Relaxed structures from a DFT study of atomic H adsorbed on Ru(0001) precovered with 9.8 CO per nm²

They can include metastable forms and reference structures, such as a clean host or a free molecule. Learned potentials proposed many of the starting structures, and made any amorphous part.

A slab (C10HO10Ru64), relaxed in rev-vdW-DF2 with the first 32 atoms held:
85
Lattice="10.8425 0 0 -5.4212 9.3898 0 0 0 22.5" pbc="T T F"
Ru 0 1.565 6
Ru 2.711 1.565 6
Ru 5.421 1.565 6
Ru 8.132 1.565 6
Ru -1.355 3.912 6
Ru 1.355 3.912 6
Ru 4.066 3.912 6
Ru 6.777 3.912 6
Ru -2.711 6.26 6
Ru 0 6.26 6
Ru 2.711 6.26 6
Ru 5.421 6.26 6
Ru -4.066 8.607 6
Ru -1.355 8.607 6
Ru 1.355 8.607 6
Ru 4.066 8.607 6
Ru 1.355 0.783 8.138
Ru 4.066 0.783 8.138
Ru 6.777 0.783 8.138
Ru 9.487 0.783 8.138
Ru 0 3.13 8.138
Ru 2.711 3.13 8.138
Ru 5.421 3.13 8.138
Ru 8.132 3.13 8.138
Ru -1.355 5.477 8.138
Ru 1.355 5.477 8.138
Ru 4.066 5.477 8.138
Ru 6.777 5.477 8.138
Ru -2.711 7.825 8.138
Ru 0 7.825 8.138
Ru 2.711 7.825 8.138
Ru 5.421 7.825 8.138
Ru 0.005 1.562 10.241
Ru 5.432 1.565 10.25
Ru 8.142 1.551 10.246
Ru -1.339 3.912 10.247
Ru 0.01 6.243 10.241
Ru 2.718 6.255 10.246
Ru -1.364 8.613 10.25
Ru 1.374 8.607 10.242
Ru 2.715 1.551 10.259
Ru 1.35 3.916 10.253
Ru 4.083 3.914 10.26
Ru 6.767 3.918 10.258
Ru 5.428 6.244 10.259
Ru -2.705 6.25 10.251
Ru -4.052 8.611 10.26
Ru 4.06 8.611 10.252
Ru -0.008 7.83 12.343
Ru 1.375 0.772 12.376
Ru 4.059 0.775 12.385
Ru 6.797 0.77 12.421
Ru 9.473 0.77 12.42
Ru 2.734 3.128 12.369
Ru 8.114 3.141 12.357
Ru 0.005 3.151 12.424
Ru 5.421 3.163 12.364
Ru -1.334 5.469 12.418
Ru 1.337 5.466 12.424
Ru 4.103 5.457 12.358
Ru 6.748 5.462 12.366
Ru -2.708 7.837 12.382
Ru 2.713 7.848 12.425
Ru 5.435 7.809 12.369
H 2.708 0.001 13.484
C 5.476 1.485 13.832
C -2.622 6.255 13.829
C 2.644 6.301 13.839
C -0.054 1.601 13.856
C 0.028 4.662 13.951
C 2.728 9.38 13.951
C 2.768 3.108 14.289
C 8.067 3.165 14.279
C -0.041 7.841 14.269
C 5.464 7.792 14.288
O 0.067 1.524 15.032
O 5.383 1.639 15.004
O 2.835 6.185 15.004
O -2.79 6.26 15.003
O 0.015 4.682 15.129
O 2.721 9.384 15.129
O 2.773 3.096 15.436
O 8.054 3.171 15.426
O -0.055 7.846 15.416
O 5.473 7.793 15.435

A slab (C10HO10Ru64), relaxed in rev-vdW-DF2 with the first 32 atoms held:
85
Lattice="10.8425 0 0 -5.4212 9.3898 0 0 0 22.5" pbc="T T F"
Ru 0 1.565 6
Ru 2.711 1.565 6
Ru 5.421 1.565 6
Ru 8.132 1.565 6
Ru -1.355 3.912 6
Ru 1.355 3.912 6
Ru 4.066 3.912 6
Ru 6.777 3.912 6
Ru -2.711 6.26 6
Ru 0 6.26 6
Ru 2.711 6.26 6
Ru 5.421 6.26 6
Ru -4.066 8.607 6
Ru -1.355 8.607 6
Ru 1.355 8.607 6
Ru 4.066 8.607 6
Ru 1.355 0.783 8.138
Ru 4.066 0.783 8.138
Ru 6.777 0.783 8.138
Ru 9.487 0.783 8.138
Ru 0 3.13 8.138
Ru 2.711 3.13 8.138
Ru 5.421 3.13 8.138
Ru 8.132 3.13 8.138
Ru -1.355 5.477 8.138
Ru 1.355 5.477 8.138
Ru 4.066 5.477 8.138
Ru 6.777 5.477 8.138
Ru -2.711 7.825 8.138
Ru 0 7.825 8.138
Ru 2.711 7.825 8.138
Ru 5.421 7.825 8.138
Ru -0.003 1.561 10.228
Ru 5.434 1.56 10.232
Ru 8.139 1.558 10.245
Ru -2.705 6.257 10.247
Ru 2.716 6.268 10.226
Ru 1.368 8.605 10.248
Ru 4.061 8.607 10.25
Ru 2.717 1.553 10.261
Ru -1.332 3.92 10.255
Ru 1.355 3.919 10.255
Ru 4.078 3.917 10.255
Ru 6.764 3.92 10.258
Ru 0.008 6.244 10.257
Ru 5.425 6.243 10.257
Ru -4.048 8.615 10.26
Ru -1.361 8.614 10.263
Ru -1.364 5.491 12.345
Ru 6.791 5.489 12.349
Ru -2.709 7.82 12.331
Ru 1.364 0.781 12.367
Ru 4.054 0.775 12.365
Ru 6.793 0.772 12.415
Ru 9.473 0.769 12.421
Ru 2.714 3.106 12.365
Ru 0.007 3.155 12.429
Ru 5.42 3.159 12.43
Ru 8.136 3.168 12.363
Ru 1.336 5.471 12.416
Ru 4.086 5.472 12.42
Ru -0.031 7.819 12.38
Ru 5.459 7.821 12.377
Ru 2.711 7.853 12.411
H 2.705 0 13.441
C 8.141 0.016 13.944
C -0.094 1.596 13.868
C 5.547 1.594 13.864
C 0.135 4.621 13.924
C 5.287 4.631 13.926
C 2.734 6.27 13.872
C 2.715 3.034 14.288
C 8.135 3.25 14.282
C -0.162 7.806 14.293
C 5.59 7.81 14.291
O 0.045 1.521 15.041
O 5.38 1.517 15.034
O 8.135 0.004 15.122
O -0.034 4.73 15.086
O 5.465 4.735 15.087
O 2.714 6.283 15.056
O 2.715 3.005 15.435
O 8.135 3.275 15.43
O -0.229 7.801 15.44
O 5.658 7.806 15.438

A slab (C10HO10Ru64), relaxed in rev-vdW-DF2 with the first 32 atoms held:
85
Lattice="10.8425 0 0 -5.4212 9.3898 0 0 0 22.5" pbc="T T F"
Ru 0 1.565 6
Ru 2.711 1.565 6
Ru 5.421 1.565 6
Ru 8.132 1.565 6
Ru -1.355 3.912 6
Ru 1.355 3.912 6
Ru 4.066 3.912 6
Ru 6.777 3.912 6
Ru -2.711 6.26 6
Ru 0 6.26 6
Ru 2.711 6.26 6
Ru 5.421 6.26 6
Ru -4.066 8.607 6
Ru -1.355 8.607 6
Ru 1.355 8.607 6
Ru 4.066 8.607 6
Ru 1.355 0.783 8.138
Ru 4.066 0.783 8.138
Ru 6.777 0.783 8.138
Ru 9.487 0.783 8.138
Ru 0 3.13 8.138
Ru 2.711 3.13 8.138
Ru 5.421 3.13 8.138
Ru 8.132 3.13 8.138
Ru -1.355 5.477 8.138
Ru 1.355 5.477 8.138
Ru 4.066 5.477 8.138
Ru 6.777 5.477 8.138
Ru -2.711 7.825 8.138
Ru 0 7.825 8.138
Ru 2.711 7.825 8.138
Ru 5.421 7.825 8.138
Ru -1.337 3.909 10.242
Ru 1.35 3.912 10.249
Ru 4.085 3.913 10.249
Ru 6.773 3.91 10.243
Ru 0.017 6.24 10.247
Ru 5.418 6.241 10.248
Ru -2.703 6.264 10.24
Ru 4.069 8.608 10.245
Ru 0.005 1.57 10.261
Ru 2.718 1.557 10.262
Ru 5.431 1.569 10.253
Ru 8.138 1.551 10.254
Ru 2.72 6.243 10.271
Ru -4.043 8.602 10.262
Ru -1.364 8.606 10.268
Ru 1.362 8.606 10.251
Ru -2.707 7.82 12.334
Ru 1.38 0.773 12.382
Ru 4.048 0.772 12.375
Ru 6.802 0.763 12.439
Ru 9.486 0.768 12.405
Ru 0.015 3.134 12.363
Ru 2.718 3.141 12.384
Ru 5.415 3.134 12.362
Ru 8.138 3.119 12.364
Ru -1.323 5.459 12.407
Ru 1.358 5.465 12.364
Ru 4.071 5.463 12.368
Ru 6.751 5.458 12.405
Ru -0.025 7.811 12.378
Ru 2.718 7.849 12.428
Ru 5.445 7.819 12.371
H 2.701 0.028 13.47
C 0.007 1.57 13.813
C 5.479 1.558 13.824
C 2.721 6.334 13.822
C 2.584 9.269 13.967
C 8.134 2.931 14.273
C 2.715 3.165 14.301
C -0.913 5.19 14.25
C 6.373 5.231 14.259
C -0.177 7.945 14.284
C 5.506 7.961 14.283
O 0.059 1.647 14.998
O 5.338 1.656 15
O 2.707 6.176 15
O 2.654 9.302 15.142
O 8.132 2.815 15.415
O 2.71 3.168 15.45
O -0.694 5.048 15.376
O 6.165 5.099 15.389
O -0.254 8.041 15.428
O 5.531 8.055 15.428

A slab (C10HO10Ru64), relaxed in rev-vdW-DF2 with the first 32 atoms held:
85
Lattice="10.8425 0 0 -5.4212 9.3898 0 0 0 22.5" pbc="T T F"
Ru 0 1.565 6
Ru 2.711 1.565 6
Ru 5.421 1.565 6
Ru 8.132 1.565 6
Ru -1.355 3.912 6
Ru 1.355 3.912 6
Ru 4.066 3.912 6
Ru 6.777 3.912 6
Ru -2.711 6.26 6
Ru 0 6.26 6
Ru 2.711 6.26 6
Ru 5.421 6.26 6
Ru -4.066 8.607 6
Ru -1.355 8.607 6
Ru 1.355 8.607 6
Ru 4.066 8.607 6
Ru 1.355 0.783 8.138
Ru 4.066 0.783 8.138
Ru 6.777 0.783 8.138
Ru 9.487 0.783 8.138
Ru 0 3.13 8.138
Ru 2.711 3.13 8.138
Ru 5.421 3.13 8.138
Ru 8.132 3.13 8.138
Ru -1.355 5.477 8.138
Ru 1.355 5.477 8.138
Ru 4.066 5.477 8.138
Ru 6.777 5.477 8.138
Ru -2.711 7.825 8.138
Ru 0 7.825 8.138
Ru 2.711 7.825 8.138
Ru 5.421 7.825 8.138
Ru 2.713 1.559 10.241
Ru 5.422 1.564 10.248
Ru 0.009 6.266 10.24
Ru 5.429 6.252 10.239
Ru -4.062 8.619 10.249
Ru 1.35 8.606 10.249
Ru 4.078 8.62 10.245
Ru 0.008 1.548 10.252
Ru 8.146 1.558 10.251
Ru -1.352 3.918 10.262
Ru 1.366 3.913 10.256
Ru 4.056 3.92 10.264
Ru 6.8 3.92 10.264
Ru -2.71 6.25 10.259
Ru 2.726 6.245 10.251
Ru -1.343 8.606 10.254
Ru 4.082 5.484 12.345
Ru 6.78 5.487 12.332
Ru 1.346 0.787 12.352
Ru 4.091 0.774 12.43
Ru 6.757 0.774 12.431
Ru 9.492 0.795 12.363
Ru -0.013 3.102 12.381
Ru 8.141 3.149 12.377
Ru 2.716 3.162 12.429
Ru 5.441 3.186 12.379
Ru -1.369 5.471 12.37
Ru 1.382 5.466 12.425
Ru -2.712 7.818 12.382
Ru 0 7.835 12.397
Ru 2.722 7.827 12.364
Ru 5.427 7.855 12.408
H -2.698 4.705 13.457
C 8.074 1.5 13.84
C 2.813 1.597 13.849
C 0.068 6.204 13.843
C 2.575 4.627 13.931
C 5.403 0.237 13.968
C -0.05 3.047 14.299
C 5.522 3.393 14.284
C -2.607 7.737 14.292
C 2.576 7.798 14.277
C 5.406 8.226 14.276
O 2.6 1.496 15.012
O 8.2 1.578 15.016
O -0.071 6.198 15.02
O 5.413 0.141 15.142
O 2.759 4.727 15.092
O -0.06 3.033 15.447
O 5.571 3.5 15.428
O -2.537 7.695 15.438
O 2.476 7.787 15.421
O 5.4 8.453 15.408
